Relaxed structures: Fd-3m LiZn(111) on R-3c Ga2O3(0001)

4 cells of LiZn(111) on 3 of Ga2O3(0001), with [01-1] along [10-10]; the film is strained by +0.5% and +0.5% in the plane and +0.1% along its normal. The learned potential PET-MAD placed the film on the substrate, for up to three pairs of terminations. DFT then relaxed up to 6 Å on each side of the interface, with the rest of the substrate held and the rest of the film rigid, and the same atoms of each slab alone.

The interface (48 Ga, 32 Li, 72 O and 32 Zn atoms), relaxed in r2SCAN+rVV10:
184
Lattice="0 8.6351 0 -7.4782 -4.3175 0 0 0 44.8" pbc="T T F"
Ga -2.493 -1.439 7.047
Ga -4.986 2.878 7.047
Ga 0 2.878 7.047
O -5.712 -1.377 7.181
O -3.431 0.06 7.182
O -5.817 1.317 7.183
O -0.831 1.317 7.183
O -3.219 2.94 7.181
O -5.924 4.377 7.182
O -0.939 4.377 7.182
O -3.324 5.635 7.183
O -0.726 7.258 7.181
Ga -4.987 -2.879 8.071
Ga -2.494 1.438 8.071
Ga -0.001 5.756 8.071
Ga -4.986 0 8.425
Ga -0.001 0 8.425
Ga -2.493 4.318 8.425
O -6.526 -2.884 9.422
O -4.22 -1.541 9.421
O -6.703 0.106 9.421
O -1.718 0.107 9.421
O -4.033 1.434 9.422
O -6.713 2.776 9.421
O -1.727 2.776 9.421
O -4.21 4.424 9.421
O -1.54 5.751 9.422
Ga -2.494 -1.439 10.278
Ga -4.986 2.879 10.278
Ga -0.001 2.879 10.278
Ga -4.986 -2.878 10.841
Ga -2.493 1.44 10.841
Ga 0 5.757 10.841
O -5.966 -1.439 11.672
O -3.249 -0.129 11.672
O -5.742 1.568 11.672
O -0.756 1.568 11.672
O -3.473 2.878 11.672
O -5.742 4.188 11.672
O -0.756 4.188 11.672
O -3.249 5.886 11.672
O -0.98 7.196 11.672
Ga -4.986 0 12.496
Ga 0 0 12.496
Ga -2.493 4.318 12.496
Ga -2.493 -1.439 13.084
Ga -4.986 2.878 13.084
Ga 0 2.878 13.084
O -6.722 -3.008 13.909
O -4.229 -1.31 13.909
O -6.498 0 13.909
O -1.513 0 13.909
O -4.229 1.31 13.909
O -6.722 3.008 13.909
O -1.736 3.008 13.909
O -4.005 4.318 13.909
O -1.736 5.628 13.909
Ga -4.986 -2.878 14.733
Ga -2.493 1.439 14.733
Ga 0 5.757 14.733
Ga -4.986 0 15.321
Ga 0 0 15.321
Ga -2.493 4.318 15.321
O -5.742 -1.568 16.145
O -3.249 0.129 16.145
O -5.966 1.439 16.145
O -0.98 1.439 16.145
O -3.249 2.749 16.145
O -5.742 4.447 16.145
O -0.756 4.447 16.145
O -3.473 5.757 16.145
O -0.756 7.067 16.145
Ga -2.493 -1.439 16.97
Ga -4.986 2.878 16.97
Ga 0 2.878 16.97
Ga -4.986 -2.878 17.558
Ga -2.493 1.439 17.558
Ga 0 5.757 17.558
O -6.723 -2.744 18.368
O -4.008 -1.435 18.386
O -6.717 -0.13 18.386
O -1.742 -0.132 18.37
O -4.234 1.561 18.384
O -6.495 2.876 18.369
O -1.51 2.88 18.372
O -4.23 4.186 18.373
O -1.741 5.885 18.372
Ga -0.001 0 19.135
Ga -4.986 -0.002 19.212
Ga -2.494 4.315 19.195
Ga -7.473 -1.433 19.8
Ga -2.503 -1.438 19.801
Ga -4.986 2.867 19.799
O -5.736 -1.332 20.639
O -3.458 0.018 20.639
O -5.767 1.31 20.638
O -0.78 1.311 20.581
O -3.256 2.997 20.607
O -5.952 4.334 20.584
O -0.971 4.324 20.604
O -3.263 5.632 20.605
O -0.75 7.304 20.583
Ga -2.494 1.459 21.493
Ga -4.973 5.747 21.497
Ga -0.018 5.747 21.495
Ga -0.002 -0.002 21.862
Ga -4.988 -0.003 22.032
Ga -2.496 4.32 22.009
O -1.758 2.776 22.823
O -4.198 4.446 22.839
O -1.531 5.728 22.837
O -6.556 -2.967 22.9
O -4.191 -1.502 22.898
O -6.685 0.055 22.898
O -1.633 0.126 22.904
O -4.087 1.434 22.902
O -6.77 2.837 22.897
Ga -0.032 2.83 23.599
Ga -5.015 2.915 23.598
Ga -2.445 7.2 23.606
Li -4.938 -2.8 23.971
Li -7.436 1.354 23.968
Li -2.583 1.452 23.971
Li -7.474 -4.314 24.338
Zn -4.983 0.018 25.717
Zn -1.121 2.289 25.902
Zn -4.921 4.152 25.892
Zn -1.39 6.512 25.899
Zn -6.215 -2.272 26.395
Zn -2.464 0.019 26.372
Zn -6.314 2.144 26.355
Zn -2.5 4.287 26.599
Li -3.712 2.116 27.139
Li -3.769 6.455 27.148
Li -7.461 0.021 27.152
Li -0.011 8.624 27.322
Li -4.974 0.011 28.229
Li -1.251 2.187 28.336
Li -4.94 4.33 28.326
Li -1.25 6.455 28.334
Zn -6.226 -2.136 29.031
Zn -2.468 0.003 29.041
Zn -6.197 2.195 29.023
Zn -2.48 4.335 29.169
Zn -3.76 2.109 29.961
Zn -0.021 4.268 29.961
Zn -3.76 6.427 29.961
Zn -0.021 8.585 29.961
Li -5.006 -0.05 30.839
Li -1.267 2.109 30.839
Li -5.006 4.268 30.839
Li -1.267 6.427 30.839
Li -6.253 -2.208 31.716
Li -2.513 -0.05 31.716
Li -6.253 2.109 31.716
Li -2.513 4.268 31.716
Zn -3.76 2.109 32.594
Zn -0.021 4.268 32.594
Zn -3.76 6.427 32.594
Zn -0.021 8.585 32.594
Zn -5.007 -0.05 33.497
Zn -1.268 2.109 33.497
Zn -5.007 4.268 33.497
Zn -1.268 6.426 33.497
Li -6.251 -2.208 34.201
Li -2.512 -0.049 34.201
Li -6.251 2.11 34.201
Li -2.512 4.269 34.201
Li -3.757 2.111 35.214
Li -0.018 4.27 35.214
Li -3.757 6.429 35.214
Li -0.018 8.587 35.214
Zn -5.003 -0.051 36.22
Zn -1.264 2.108 36.22
Zn -5.003 4.267 36.22
Zn -1.264 6.426 36.22
Zn -6.25 -2.211 36.683
Zn -2.511 -0.052 36.683
Zn -6.25 2.107 36.683
Zn -2.511 4.266 36.683
Li -3.758 2.107 37.876
Li -0.019 4.266 37.876
Li -3.758 6.425 37.876
Li -0.019 8.583 37.876

The strained slab of Fd-3m LiZn(111) alone (32 Li and 32 Zn atoms), relaxed in r2SCAN+rVV10:
64
Lattice="0 8.6351 0 -7.4782 -4.3175 0 0 0 26.88" pbc="T T F"
Li -3.745 -2.153 6.793
Li -0.006 0.006 6.793
Li -3.745 2.165 6.793
Li -0.006 4.324 6.794
Zn -4.989 0.009 7.967
Zn -1.25 2.168 7.967
Zn -4.989 4.327 7.967
Zn -1.25 6.486 7.967
Zn -6.261 -2.193 8.479
Zn -2.522 -0.034 8.479
Zn -6.261 2.124 8.479
Zn -2.522 4.283 8.479
Li -3.749 -2.16 9.472
Li -0.01 -0.001 9.472
Li -3.749 2.158 9.472
Li -0.01 4.316 9.472
Li -4.976 0.031 10.451
Li -1.237 2.19 10.451
Li -4.976 4.348 10.451
Li -1.237 6.507 10.451
Zn -6.217 -2.118 11.171
Zn -2.478 0.041 11.171
Zn -6.217 2.2 11.171
Zn -2.478 4.359 11.171
Zn -3.755 2.146 12.124
Zn -0.016 4.304 12.124
Zn -3.755 6.463 12.124
Zn -0.016 8.622 12.124
Li -5.002 -0.013 13.001
Li -1.263 2.146 13.001
Li -5.002 4.304 13.001
Li -1.263 6.463 13.001
Li -6.248 -2.172 13.879
Li -2.509 -0.013 13.879
Li -6.248 2.146 13.879
Li -2.509 4.304 13.879
Zn -3.755 2.146 14.756
Zn -0.016 4.304 14.756
Zn -3.755 6.463 14.756
Zn -0.016 8.622 14.756
Zn -5.003 -0.013 15.659
Zn -1.264 2.145 15.659
Zn -5.003 4.304 15.659
Zn -1.264 6.463 15.659
Li -6.247 -2.171 16.363
Li -2.508 -0.012 16.363
Li -6.247 2.146 16.363
Li -2.508 4.305 16.363
Li -3.752 2.148 17.377
Li -0.013 4.306 17.377
Li -3.752 6.465 17.377
Li -0.013 8.624 17.377
Zn -4.999 -0.014 18.383
Zn -1.259 2.145 18.383
Zn -4.999 4.304 18.383
Zn -1.259 6.462 18.383
Zn -6.246 -2.174 18.846
Zn -2.506 -0.015 18.846
Zn -6.246 2.143 18.846
Zn -2.506 4.302 18.846
Li -3.753 2.144 20.038
Li -0.014 4.303 20.038
Li -3.753 6.461 20.038
Li -0.014 8.62 20.038
